Relaxed structures from a DFT study of atomic H adsorbed on Mo(110) precovered with 4.6 H per nm²

They can include metastable forms and reference structures, such as a clean host or a free molecule. Learned potentials proposed many of the starting structures, and made any amorphous part.

A slab (H8Mo100), relaxed in rev-vdW-DF2 with the first 50 atoms held:
108
Lattice="13.6343 0 0 -4.5448 12.8545 0 0 0 22.5" pbc="T T F"
Mo 0 0 6
Mo 2.727 0 6
Mo 5.454 0 6
Mo 8.181 0 6
Mo 10.907 0 6
Mo -0.909 2.571 6
Mo 1.818 2.571 6
Mo 4.545 2.571 6
Mo 7.272 2.571 6
Mo 9.998 2.571 6
Mo -1.818 5.142 6
Mo 0.909 5.142 6
Mo 3.636 5.142 6
Mo 6.363 5.142 6
Mo 9.089 5.142 6
Mo -2.727 7.713 6
Mo 0 7.713 6
Mo 2.727 7.713 6
Mo 5.454 7.713 6
Mo 8.181 7.713 6
Mo -3.636 10.284 6
Mo -0.909 10.284 6
Mo 1.818 10.284 6
Mo 4.545 10.284 6
Mo 7.272 10.284 6
Mo 0.909 1.286 8.226
Mo 3.636 1.286 8.226
Mo 6.363 1.286 8.226
Mo 9.089 1.286 8.226
Mo 11.816 1.286 8.226
Mo 0 3.856 8.226
Mo 2.727 3.856 8.226
Mo 5.454 3.856 8.226
Mo 8.181 3.856 8.226
Mo 10.907 3.856 8.226
Mo -0.909 6.427 8.226
Mo 1.818 6.427 8.226
Mo 4.545 6.427 8.226
Mo 7.272 6.427 8.226
Mo 9.999 6.427 8.226
Mo -1.818 8.998 8.226
Mo 0.909 8.998 8.226
Mo 3.636 8.998 8.226
Mo 6.363 8.998 8.226
Mo 9.089 8.998 8.226
Mo -2.727 11.569 8.226
Mo 0 11.569 8.226
Mo 2.727 11.569 8.226
Mo 5.454 11.569 8.226
Mo 8.181 11.569 8.226
Mo -0.905 2.567 10.449
Mo 2.727 7.714 10.443
Mo -0.001 0.003 10.452
Mo 2.728 -0.001 10.463
Mo 5.464 0.003 10.453
Mo 8.184 0.008 10.456
Mo 10.901 0.003 10.451
Mo 1.811 2.568 10.454
Mo 4.533 2.567 10.453
Mo 7.276 2.577 10.455
Mo 9.999 2.569 10.452
Mo -1.815 5.14 10.453
Mo 0.91 5.149 10.458
Mo 3.63 5.143 10.453
Mo 6.355 5.139 10.455
Mo 9.092 5.141 10.461
Mo -0.006 7.709 10.455
Mo 5.46 7.711 10.458
Mo 8.183 7.72 10.455
Mo 10.903 7.706 10.455
Mo -3.635 10.294 10.452
Mo -0.909 10.276 10.456
Mo 1.818 10.281 10.453
Mo 4.545 10.275 10.453
Mo 7.273 10.285 10.456
Mo 0.93 1.271 12.612
Mo 3.615 1.308 12.607
Mo 6.37 1.264 12.615
Mo 9.066 1.292 12.616
Mo 11.816 1.286 12.626
Mo -0.005 3.845 12.641
Mo 2.759 3.841 12.586
Mo 8.195 3.836 12.602
Mo 5.449 3.876 12.607
Mo 10.869 3.883 12.579
Mo -0.921 6.44 12.61
Mo 1.821 6.428 12.617
Mo 4.519 6.445 12.588
Mo 10.018 6.422 12.604
Mo -1.785 8.992 12.608
Mo 0.94 8.991 12.587
Mo 3.634 9.005 12.623
Mo 6.351 9.004 12.609
Mo 9.07 8.997 12.612
Mo 8.211 11.535 12.581
Mo -2.748 11.579 12.603
Mo 2.717 11.568 12.579
Mo 5.452 11.583 12.647
Mo 7.245 6.444 12.65
Mo 0.011 11.563 12.652
H 4.898 0.391 13.735
H 10.365 0.38 13.741
H -0.36 2.178 13.742
H 6.903 4.755 13.727
H 0.387 5.512 13.722
H 8.72 7.33 13.731
H 5.069 9.917 13.74
H -1.45 10.671 13.729

A slab (H8Mo100), relaxed in rev-vdW-DF2 with the first 50 atoms held:
108
Lattice="13.6343 0 0 -4.5448 12.8545 0 0 0 22.5" pbc="T T F"
Mo 0 0 6
Mo 2.727 0 6
Mo 5.454 0 6
Mo 8.181 0 6
Mo 10.907 0 6
Mo -0.909 2.571 6
Mo 1.818 2.571 6
Mo 4.545 2.571 6
Mo 7.272 2.571 6
Mo 9.998 2.571 6
Mo -1.818 5.142 6
Mo 0.909 5.142 6
Mo 3.636 5.142 6
Mo 6.363 5.142 6
Mo 9.089 5.142 6
Mo -2.727 7.713 6
Mo 0 7.713 6
Mo 2.727 7.713 6
Mo 5.454 7.713 6
Mo 8.181 7.713 6
Mo -3.636 10.284 6
Mo -0.909 10.284 6
Mo 1.818 10.284 6
Mo 4.545 10.284 6
Mo 7.272 10.284 6
Mo 0.909 1.286 8.226
Mo 3.636 1.286 8.226
Mo 6.363 1.286 8.226
Mo 9.089 1.286 8.226
Mo 11.816 1.286 8.226
Mo 0 3.856 8.226
Mo 2.727 3.856 8.226
Mo 5.454 3.856 8.226
Mo 8.181 3.856 8.226
Mo 10.907 3.856 8.226
Mo -0.909 6.427 8.226
Mo 1.818 6.427 8.226
Mo 4.545 6.427 8.226
Mo 7.272 6.427 8.226
Mo 9.999 6.427 8.226
Mo -1.818 8.998 8.226
Mo 0.909 8.998 8.226
Mo 3.636 8.998 8.226
Mo 6.363 8.998 8.226
Mo 9.089 8.998 8.226
Mo -2.727 11.569 8.226
Mo 0 11.569 8.226
Mo 2.727 11.569 8.226
Mo 5.454 11.569 8.226
Mo 8.181 11.569 8.226
Mo 10.001 2.575 10.443
Mo 11.813 5.141 10.447
Mo -0.002 7.715 10.45
Mo 1.818 10.28 10.443
Mo 7.277 10.28 10.449
Mo 5.459 0.003 10.456
Mo 8.179 0 10.45
Mo 10.906 0.004 10.462
Mo -0.909 2.571 10.463
Mo 1.826 2.565 10.454
Mo 4.544 2.568 10.451
Mo 7.267 2.571 10.463
Mo 0.908 5.143 10.462
Mo 3.645 5.135 10.457
Mo 6.367 5.14 10.454
Mo 9.092 5.132 10.453
Mo -2.724 7.706 10.457
Mo 2.727 7.712 10.46
Mo 5.464 7.706 10.454
Mo 8.186 7.715 10.458
Mo -3.637 10.284 10.46
Mo -0.898 10.285 10.456
Mo 4.543 10.283 10.462
Mo -4.54 12.85 10.451
Mo -1.819 12.851 10.456
Mo 0.931 1.266 12.637
Mo 3.659 1.265 12.587
Mo 6.351 1.284 12.609
Mo 9.096 1.271 12.616
Mo 11.78 1.304 12.602
Mo 2.757 3.833 12.636
Mo 5.49 3.835 12.594
Mo -0.025 3.874 12.598
Mo 8.199 3.854 12.595
Mo 10.906 3.853 12.593
Mo -0.878 6.411 12.597
Mo 1.803 6.437 12.603
Mo 4.574 6.41 12.636
Mo 7.301 6.409 12.582
Mo 10.04 6.413 12.619
Mo 0.943 8.981 12.588
Mo 3.62 9.017 12.605
Mo 6.391 8.976 12.64
Mo 9.096 8.993 12.603
Mo 0.017 11.541 12.613
Mo 8.215 11.549 12.64
Mo -2.727 11.566 12.602
Mo 2.743 11.558 12.62
Mo 5.452 11.57 12.597
Mo -1.779 8.971 12.653
H 7.639 0.373 13.735
H 13.092 0.385 13.714
H 1.278 2.952 13.714
H 3.109 5.516 13.719
H 4.922 8.087 13.719
H 10.395 8.079 13.731
H -1.432 10.644 13.727
H 6.738 10.658 13.723

A slab (H8Mo100), relaxed in rev-vdW-DF2 with the first 50 atoms held:
108
Lattice="13.6343 0 0 -4.5448 12.8545 0 0 0 22.5" pbc="T T F"
Mo 0 0 6
Mo 2.727 0 6
Mo 5.454 0 6
Mo 8.181 0 6
Mo 10.907 0 6
Mo -0.909 2.571 6
Mo 1.818 2.571 6
Mo 4.545 2.571 6
Mo 7.272 2.571 6
Mo 9.998 2.571 6
Mo -1.818 5.142 6
Mo 0.909 5.142 6
Mo 3.636 5.142 6
Mo 6.363 5.142 6
Mo 9.089 5.142 6
Mo -2.727 7.713 6
Mo 0 7.713 6
Mo 2.727 7.713 6
Mo 5.454 7.713 6
Mo 8.181 7.713 6
Mo -3.636 10.284 6
Mo -0.909 10.284 6
Mo 1.818 10.284 6
Mo 4.545 10.284 6
Mo 7.272 10.284 6
Mo 0.909 1.286 8.226
Mo 3.636 1.286 8.226
Mo 6.363 1.286 8.226
Mo 9.089 1.286 8.226
Mo 11.816 1.286 8.226
Mo 0 3.856 8.226
Mo 2.727 3.856 8.226
Mo 5.454 3.856 8.226
Mo 8.181 3.856 8.226
Mo 10.907 3.856 8.226
Mo -0.909 6.427 8.226
Mo 1.818 6.427 8.226
Mo 4.545 6.427 8.226
Mo 7.272 6.427 8.226
Mo 9.999 6.427 8.226
Mo -1.818 8.998 8.226
Mo 0.909 8.998 8.226
Mo 3.636 8.998 8.226
Mo 6.363 8.998 8.226
Mo 9.089 8.998 8.226
Mo -2.727 11.569 8.226
Mo 0 11.569 8.226
Mo 2.727 11.569 8.226
Mo 5.454 11.569 8.226
Mo 8.181 11.569 8.226
Mo -1.818 5.141 10.45
Mo 3.642 5.14 10.448
Mo 6.359 5.145 10.444
Mo -3.627 10.278 10.444
Mo 1.808 10.291 10.448
Mo 3.636 12.852 10.449
Mo 5.459 0.004 10.458
Mo 13.631 0.002 10.453
Mo 1.813 2.569 10.458
Mo 4.552 2.574 10.452
Mo 7.277 2.572 10.46
Mo 10 2.569 10.451
Mo 12.721 2.574 10.453
Mo 0.916 5.145 10.456
Mo 9.08 5.144 10.46
Mo -0.001 7.714 10.453
Mo 2.733 7.713 10.46
Mo 5.456 7.713 10.451
Mo 8.179 7.713 10.458
Mo 10.904 7.71 10.459
Mo -0.91 10.282 10.455
Mo 4.546 10.28 10.458
Mo 7.275 10.281 10.452
Mo 6.359 12.848 10.457
Mo -1.824 12.852 10.456
Mo 0.9 1.296 12.618
Mo 6.344 1.284 12.608
Mo 9.081 1.283 12.631
Mo 11.85 1.264 12.59
Mo 0.029 3.839 12.598
Mo 10.94 3.832 12.632
Mo 2.699 3.868 12.593
Mo 5.429 3.867 12.607
Mo 8.16 3.873 12.598
Mo -0.899 6.429 12.634
Mo 1.835 6.413 12.605
Mo 4.538 6.424 12.597
Mo 7.28 6.414 12.622
Mo 10.001 6.433 12.599
Mo -1.851 9.028 12.592
Mo 0.893 9.005 12.635
Mo 3.673 8.971 12.595
Mo 6.354 9.004 12.607
Mo 9.1 9.002 12.622
Mo -2.722 11.575 12.612
Mo 0.007 11.564 12.584
Mo 2.713 11.582 12.638
Mo 5.48 11.557 12.605
Mo 8.179 11.575 12.586
Mo 3.621 1.293 12.655
H 5.067 2.196 13.739
H 9.472 2.942 13.71
H 11.289 5.517 13.723
H 0.542 7.334 13.734
H 7.653 8.091 13.726
H 2.361 9.895 13.704
H 4.181 12.47 13.728
H 2.186 0.384 13.75

A slab (H8Mo100), relaxed in rev-vdW-DF2 with the first 50 atoms held:
108
Lattice="13.6343 0 0 -4.5448 12.8545 0 0 0 22.5" pbc="T T F"
Mo 0 0 6
Mo 2.727 0 6
Mo 5.454 0 6
Mo 8.181 0 6
Mo 10.907 0 6
Mo -0.909 2.571 6
Mo 1.818 2.571 6
Mo 4.545 2.571 6
Mo 7.272 2.571 6
Mo 9.998 2.571 6
Mo -1.818 5.142 6
Mo 0.909 5.142 6
Mo 3.636 5.142 6
Mo 6.363 5.142 6
Mo 9.089 5.142 6
Mo -2.727 7.713 6
Mo 0 7.713 6
Mo 2.727 7.713 6
Mo 5.454 7.713 6
Mo 8.181 7.713 6
Mo -3.636 10.284 6
Mo -0.909 10.284 6
Mo 1.818 10.284 6
Mo 4.545 10.284 6
Mo 7.272 10.284 6
Mo 0.909 1.286 8.226
Mo 3.636 1.286 8.226
Mo 6.363 1.286 8.226
Mo 9.089 1.286 8.226
Mo 11.816 1.286 8.226
Mo 0 3.856 8.226
Mo 2.727 3.856 8.226
Mo 5.454 3.856 8.226
Mo 8.181 3.856 8.226
Mo 10.907 3.856 8.226
Mo -0.909 6.427 8.226
Mo 1.818 6.427 8.226
Mo 4.545 6.427 8.226
Mo 7.272 6.427 8.226
Mo 9.999 6.427 8.226
Mo -1.818 8.998 8.226
Mo 0.909 8.998 8.226
Mo 3.636 8.998 8.226
Mo 6.363 8.998 8.226
Mo 9.089 8.998 8.226
Mo -2.727 11.569 8.226
Mo 0 11.569 8.226
Mo 2.727 11.569 8.226
Mo 5.454 11.569 8.226
Mo 8.181 11.569 8.226
Mo 5.458 0.006 10.449
Mo -0.903 2.566 10.449
Mo 4.539 2.567 10.447
Mo 2.726 7.715 10.446
Mo 4.541 10.283 10.449
Mo -0.002 0.003 10.455
Mo 8.179 0.009 10.456
Mo 10.9 0.003 10.452
Mo 1.818 2.568 10.458
Mo 7.271 2.577 10.458
Mo 10 2.57 10.453
Mo -1.814 5.141 10.452
Mo 0.905 5.147 10.453
Mo 3.636 5.144 10.458
Mo 6.358 5.141 10.452
Mo 9.095 5.14 10.459
Mo -0.009 7.709 10.454
Mo 5.46 7.708 10.46
Mo 8.183 7.718 10.452
Mo 10.903 7.705 10.454
Mo -3.64 10.293 10.451
Mo -0.911 10.281 10.458
Mo 1.82 10.286 10.454
Mo 7.268 10.284 10.456
Mo -1.818 12.851 10.459
Mo 0.928 1.274 12.611
Mo 3.638 1.286 12.595
Mo 6.357 1.283 12.594
Mo 9.07 1.294 12.611
Mo 11.817 1.282 12.632
Mo 2.771 3.835 12.58
Mo 8.199 3.844 12.609
Mo 0.001 3.859 12.629
Mo 5.459 3.871 12.616
Mo 10.873 3.881 12.579
Mo -0.918 6.446 12.617
Mo 1.806 6.435 12.638
Mo 4.542 6.429 12.608
Mo 10.021 6.419 12.6
Mo -1.8 8.991 12.62
Mo 0.905 9.009 12.58
Mo 3.615 9.01 12.645
Mo 6.354 9.003 12.605
Mo 9.071 8.998 12.609
Mo 8.209 11.537 12.586
Mo -2.749 11.576 12.609
Mo -0.012 11.57 12.626
Mo 2.682 11.589 12.587
Mo 5.437 11.579 12.633
Mo 7.24 6.449 12.651
H 10.364 0.38 13.738
H -0.364 2.188 13.733
H 6.908 4.758 13.737
H 0.379 5.522 13.739
H 3.254 7.338 13.74
H 8.721 7.333 13.723
H 5.06 9.916 13.736
H -1.463 10.672 13.739

A slab (H9Mo100), relaxed in rev-vdW-DF2 with the first 50 atoms held:
109
Lattice="13.6343 0 0 -4.5448 12.8545 0 0 0 20" pbc="T T F"
Mo 0 0 6
Mo 2.727 0 6
Mo 5.454 0 6
Mo 8.181 0 6
Mo 10.907 0 6
Mo -0.909 2.571 6
Mo 1.818 2.571 6
Mo 4.545 2.571 6
Mo 7.272 2.571 6
Mo 9.998 2.571 6
Mo -1.818 5.142 6
Mo 0.909 5.142 6
Mo 3.636 5.142 6
Mo 6.363 5.142 6
Mo 9.089 5.142 6
Mo -2.727 7.713 6
Mo 0 7.713 6
Mo 2.727 7.713 6
Mo 5.454 7.713 6
Mo 8.181 7.713 6
Mo -3.636 10.284 6
Mo -0.909 10.284 6
Mo 1.818 10.284 6
Mo 4.545 10.284 6
Mo 7.272 10.284 6
Mo 0.909 1.286 8.226
Mo 3.636 1.286 8.226
Mo 6.363 1.286 8.226
Mo 9.089 1.286 8.226
Mo 11.816 1.286 8.226
Mo 0 3.856 8.226
Mo 2.727 3.856 8.226
Mo 5.454 3.856 8.226
Mo 8.181 3.856 8.226
Mo 10.907 3.856 8.226
Mo -0.909 6.427 8.226
Mo 1.818 6.427 8.226
Mo 4.545 6.427 8.226
Mo 7.272 6.427 8.226
Mo 9.999 6.427 8.226
Mo -1.818 8.998 8.226
Mo 0.909 8.998 8.226
Mo 3.636 8.998 8.226
Mo 6.363 8.998 8.226
Mo 9.089 8.998 8.226
Mo -2.727 11.569 8.226
Mo 0 11.569 8.226
Mo 2.727 11.569 8.226
Mo 5.454 11.569 8.226
Mo 8.181 11.569 8.226
Mo 8.183 0.003 10.444
Mo 9.996 2.575 10.449
Mo 9.09 5.141 10.448
Mo -0.002 7.706 10.447
Mo 5.458 7.71 10.449
Mo 1.814 10.283 10.45
Mo 2.727 0.002 10.451
Mo 10.906 0.001 10.461
Mo -0.909 2.573 10.459
Mo 1.827 2.565 10.453
Mo 4.548 2.573 10.457
Mo 7.274 2.56 10.456
Mo -1.816 5.146 10.451
Mo 0.912 5.14 10.46
Mo 3.642 5.138 10.45
Mo 6.361 5.144 10.459
Mo -2.72 7.716 10.454
Mo 2.723 7.711 10.46
Mo 8.179 7.706 10.457
Mo -3.634 10.283 10.452
Mo -0.912 10.294 10.456
Mo 4.544 10.287 10.462
Mo 7.282 10.276 10.451
Mo -4.537 12.849 10.457
Mo 0.907 12.847 10.457
Mo 0.939 1.264 12.637
Mo 3.664 1.269 12.583
Mo 6.393 1.276 12.617
Mo 9.115 1.263 12.589
Mo 11.801 1.297 12.601
Mo 2.751 3.842 12.639
Mo 8.223 3.843 12.646
Mo 10.94 3.833 12.594
Mo -0.023 3.87 12.602
Mo 5.458 3.857 12.599
Mo -0.888 6.417 12.603
Mo 4.578 6.402 12.64
Mo 7.279 6.43 12.607
Mo 10.012 6.399 12.646
Mo 1.793 6.454 12.606
Mo -1.829 8.993 12.614
Mo 0.932 8.988 12.61
Mo 3.636 9 12.594
Mo 6.386 8.986 12.644
Mo 9.083 8.997 12.579
Mo -2.701 11.539 12.596
Mo -0.007 11.574 12.603
Mo 2.739 11.561 12.622
Mo 5.424 11.582 12.606
Mo 8.199 11.55 12.641
H 13.104 0.37 13.72
H 1.279 2.949 13.717
H 6.767 2.939 13.716
H 3.098 5.526 13.715
H 8.564 5.514 13.746
H -2.186 7.328 13.731
H 4.921 8.092 13.728
H 1.282 10.666 13.727
H 6.728 10.669 13.726

A slab (H9Mo100), relaxed in rev-vdW-DF2 with the first 50 atoms held:
109
Lattice="13.6343 0 0 -4.5448 12.8545 0 0 0 20" pbc="T T F"
Mo 0 0 6
Mo 2.727 0 6
Mo 5.454 0 6
Mo 8.181 0 6
Mo 10.907 0 6
Mo -0.909 2.571 6
Mo 1.818 2.571 6
Mo 4.545 2.571 6
Mo 7.272 2.571 6
Mo 9.998 2.571 6
Mo -1.818 5.142 6
Mo 0.909 5.142 6
Mo 3.636 5.142 6
Mo 6.363 5.142 6
Mo 9.089 5.142 6
Mo -2.727 7.713 6
Mo 0 7.713 6
Mo 2.727 7.713 6
Mo 5.454 7.713 6
Mo 8.181 7.713 6
Mo -3.636 10.284 6
Mo -0.909 10.284 6
Mo 1.818 10.284 6
Mo 4.545 10.284 6
Mo 7.272 10.284 6
Mo 0.909 1.286 8.226
Mo 3.636 1.286 8.226
Mo 6.363 1.286 8.226
Mo 9.089 1.286 8.226
Mo 11.816 1.286 8.226
Mo 0 3.856 8.226
Mo 2.727 3.856 8.226
Mo 5.454 3.856 8.226
Mo 8.181 3.856 8.226
Mo 10.907 3.856 8.226
Mo -0.909 6.427 8.226
Mo 1.818 6.427 8.226
Mo 4.545 6.427 8.226
Mo 7.272 6.427 8.226
Mo 9.999 6.427 8.226
Mo -1.818 8.998 8.226
Mo 0.909 8.998 8.226
Mo 3.636 8.998 8.226
Mo 6.363 8.998 8.226
Mo 9.089 8.998 8.226
Mo -2.727 11.569 8.226
Mo 0 11.569 8.226
Mo 2.727 11.569 8.226
Mo 5.454 11.569 8.226
Mo 8.181 11.569 8.226
Mo 13.63 0.001 10.447
Mo 1.818 2.574 10.45
Mo 3.637 5.138 10.448
Mo 9.097 5.137 10.448
Mo -2.722 7.709 10.448
Mo 7.275 10.287 10.441
Mo 2.725 0.002 10.461
Mo -0.906 2.564 10.457
Mo 4.546 2.571 10.461
Mo 7.283 2.563 10.454
Mo 10.005 2.573 10.458
Mo -1.815 5.144 10.46
Mo 0.923 5.136 10.45
Mo 6.361 5.141 10.46
Mo -0.003 7.712 10.457
Mo 2.732 7.717 10.459
Mo 5.454 7.714 10.451
Mo 8.181 7.716 10.461
Mo -3.636 10.285 10.463
Mo -0.906 10.281 10.45
Mo 1.814 10.28 10.455
Mo 4.547 10.282 10.46
Mo 0.918 12.847 10.454
Mo 3.641 12.849 10.454
Mo 6.364 12.844 10.454
Mo 0.94 1.272 12.594
Mo 3.621 1.297 12.603
Mo 6.39 1.266 12.636
Mo 9.121 1.266 12.584
Mo 11.856 1.272 12.624
Mo 0.048 3.837 12.646
Mo 2.767 3.842 12.592
Mo 8.214 3.831 12.642
Mo 10.916 3.848 12.604
Mo 5.448 3.868 12.608
Mo -0.917 6.431 12.597
Mo 1.838 6.39 12.634
Mo 4.595 6.397 12.616
Mo 7.279 6.422 12.599
Mo 10.033 6.409 12.641
Mo -1.793 8.978 12.638
Mo 0.909 8.997 12.6
Mo 3.637 8.983 12.64
Mo 6.372 8.98 12.616
Mo 9.054 9.018 12.6
Mo 0.03 11.547 12.639
Mo 2.759 11.549 12.59
Mo -2.752 11.587 12.601
Mo 5.468 11.555 12.59
Mo 8.177 11.568 12.591
H 4.925 0.378 13.72
H 6.749 2.941 13.724
H 12.224 2.937 13.724
H 0.378 5.51 13.729
H 8.562 5.514 13.73
H 2.19 8.073 13.717
H 4.935 8.084 13.742
H 10.358 8.099 13.714
H -1.452 10.668 13.716

A slab (H9Mo100), relaxed in rev-vdW-DF2 with the first 50 atoms held:
109
Lattice="13.6343 0 0 -4.5448 12.8545 0 0 0 20" pbc="T T F"
Mo 0 0 6
Mo 2.727 0 6
Mo 5.454 0 6
Mo 8.181 0 6
Mo 10.907 0 6
Mo -0.909 2.571 6
Mo 1.818 2.571 6
Mo 4.545 2.571 6
Mo 7.272 2.571 6
Mo 9.998 2.571 6
Mo -1.818 5.142 6
Mo 0.909 5.142 6
Mo 3.636 5.142 6
Mo 6.363 5.142 6
Mo 9.089 5.142 6
Mo -2.727 7.713 6
Mo 0 7.713 6
Mo 2.727 7.713 6
Mo 5.454 7.713 6
Mo 8.181 7.713 6
Mo -3.636 10.284 6
Mo -0.909 10.284 6
Mo 1.818 10.284 6
Mo 4.545 10.284 6
Mo 7.272 10.284 6
Mo 0.909 1.286 8.226
Mo 3.636 1.286 8.226
Mo 6.363 1.286 8.226
Mo 9.089 1.286 8.226
Mo 11.816 1.286 8.226
Mo 0 3.856 8.226
Mo 2.727 3.856 8.226
Mo 5.454 3.856 8.226
Mo 8.181 3.856 8.226
Mo 10.907 3.856 8.226
Mo -0.909 6.427 8.226
Mo 1.818 6.427 8.226
Mo 4.545 6.427 8.226
Mo 7.272 6.427 8.226
Mo 9.999 6.427 8.226
Mo -1.818 8.998 8.226
Mo 0.909 8.998 8.226
Mo 3.636 8.998 8.226
Mo 6.363 8.998 8.226
Mo 9.089 8.998 8.226
Mo -2.727 11.569 8.226
Mo 0 11.569 8.226
Mo 2.727 11.569 8.226
Mo 5.454 11.569 8.226
Mo 8.181 11.569 8.226
Mo 8.183 0.002 10.443
Mo 9.997 2.572 10.449
Mo -1.819 5.143 10.449
Mo -0.001 7.71 10.443
Mo 5.458 7.71 10.447
Mo 1.817 10.284 10.449
Mo 2.728 -0.001 10.451
Mo 10.906 0 10.46
Mo -0.91 2.571 10.461
Mo 1.827 2.565 10.454
Mo 4.548 2.573 10.457
Mo 7.274 2.561 10.456
Mo 0.908 5.143 10.46
Mo 3.642 5.138 10.45
Mo 6.364 5.144 10.459
Mo 9.099 5.135 10.452
Mo -2.717 7.714 10.456
Mo 2.723 7.712 10.462
Mo 8.179 7.71 10.459
Mo -0.904 10.289 10.457
Mo 4.544 10.287 10.462
Mo 7.277 10.279 10.45
Mo 9.997 10.28 10.457
Mo -4.536 12.848 10.454
Mo 0.906 12.848 10.457
Mo 0.939 1.264 12.636
Mo 3.665 1.269 12.588
Mo 6.393 1.279 12.617
Mo 9.116 1.262 12.585
Mo 11.801 1.297 12.602
Mo 2.755 3.839 12.639
Mo 8.229 3.839 12.646
Mo 10.939 3.834 12.6
Mo -0.016 3.867 12.602
Mo 5.459 3.855 12.601
Mo -0.878 6.41 12.586
Mo 1.8 6.448 12.606
Mo 4.574 6.404 12.641
Mo 7.269 6.429 12.599
Mo 10.031 6.387 12.645
Mo -1.802 8.972 12.617
Mo 0.922 8.991 12.618
Mo 3.632 9.001 12.595
Mo 6.395 8.978 12.641
Mo 9.093 8.994 12.601
Mo -2.702 11.547 12.588
Mo 8.206 11.548 12.639
Mo -0.005 11.572 12.601
Mo 2.739 11.559 12.618
Mo 5.428 11.579 12.606
H 13.102 0.376 13.72
H 1.286 2.947 13.72
H 6.768 2.944 13.718
H 3.098 5.519 13.721
H 8.567 5.511 13.733
H 4.915 8.093 13.723
H 10.388 8.063 13.718
H 1.282 10.662 13.73
H 6.736 10.665 13.721

A slab (H9Mo100), relaxed in rev-vdW-DF2 with the first 50 atoms held:
109
Lattice="13.6343 0 0 -4.5448 12.8545 0 0 0 20" pbc="T T F"
Mo 0 0 6
Mo 2.727 0 6
Mo 5.454 0 6
Mo 8.181 0 6
Mo 10.907 0 6
Mo -0.909 2.571 6
Mo 1.818 2.571 6
Mo 4.545 2.571 6
Mo 7.272 2.571 6
Mo 9.998 2.571 6
Mo -1.818 5.142 6
Mo 0.909 5.142 6
Mo 3.636 5.142 6
Mo 6.363 5.142 6
Mo 9.089 5.142 6
Mo -2.727 7.713 6
Mo 0 7.713 6
Mo 2.727 7.713 6
Mo 5.454 7.713 6
Mo 8.181 7.713 6
Mo -3.636 10.284 6
Mo -0.909 10.284 6
Mo 1.818 10.284 6
Mo 4.545 10.284 6
Mo 7.272 10.284 6
Mo 0.909 1.286 8.226
Mo 3.636 1.286 8.226
Mo 6.363 1.286 8.226
Mo 9.089 1.286 8.226
Mo 11.816 1.286 8.226
Mo 0 3.856 8.226
Mo 2.727 3.856 8.226
Mo 5.454 3.856 8.226
Mo 8.181 3.856 8.226
Mo 10.907 3.856 8.226
Mo -0.909 6.427 8.226
Mo 1.818 6.427 8.226
Mo 4.545 6.427 8.226
Mo 7.272 6.427 8.226
Mo 9.999 6.427 8.226
Mo -1.818 8.998 8.226
Mo 0.909 8.998 8.226
Mo 3.636 8.998 8.226
Mo 6.363 8.998 8.226
Mo 9.089 8.998 8.226
Mo -2.727 11.569 8.226
Mo 0 11.569 8.226
Mo 2.727 11.569 8.226
Mo 5.454 11.569 8.226
Mo 8.181 11.569 8.226
Mo 8.185 0.001 10.446
Mo 9.999 2.573 10.449
Mo -0.005 7.709 10.447
Mo 5.456 7.71 10.441
Mo 10.907 0.006 10.462
Mo -0.906 2.566 10.458
Mo 1.827 2.564 10.456
Mo 4.548 2.574 10.457
Mo 7.275 2.56 10.455
Mo 0.903 5.14 10.465
Mo 3.641 5.144 10.456
Mo 6.367 5.146 10.46
Mo 9.099 5.137 10.453
Mo 11.813 5.147 10.451
Mo -2.723 7.719 10.452
Mo 2.73 7.707 10.458
Mo 8.175 7.709 10.459
Mo -0.904 10.288 10.455
Mo 1.823 10.276 10.452
Mo 4.548 10.287 10.462
Mo 7.27 10.279 10.453
Mo 9.995 10.281 10.457
Mo -4.534 12.847 10.452
Mo 0.909 12.847 10.457
Mo -1.814 12.852 10.45
Mo 0.944 1.261 12.63
Mo 3.674 1.261 12.593
Mo 6.4 1.277 12.621
Mo 9.116 1.257 12.589
Mo 11.802 1.302 12.595
Mo 2.777 3.806 12.644
Mo 5.463 3.845 12.599
Mo 8.228 3.848 12.642
Mo 10.931 3.839 12.595
Mo -0.005 3.86 12.628
Mo -0.903 6.429 12.592
Mo 1.828 6.436 12.636
Mo 4.56 6.401 12.616
Mo 10.023 6.388 12.644
Mo 7.236 6.454 12.602
Mo -1.802 8.975 12.619
Mo 0.914 8.991 12.613
Mo 3.654 8.973 12.578
Mo 6.385 8.997 12.612
Mo 9.098 9 12.599
Mo -2.696 11.549 12.589
Mo -0.006 11.575 12.599
Mo 2.74 11.554 12.617
Mo 5.437 11.576 12.615
Mo 8.213 11.56 12.645
H 13.104 0.386 13.72
H 1.289 2.925 13.728
H 6.766 2.946 13.725
H 0.362 5.539 13.723
H 3.122 5.502 13.727
H 8.544 5.523 13.723
H 10.38 8.072 13.72
H 1.284 10.666 13.726
H 6.748 10.668 13.725
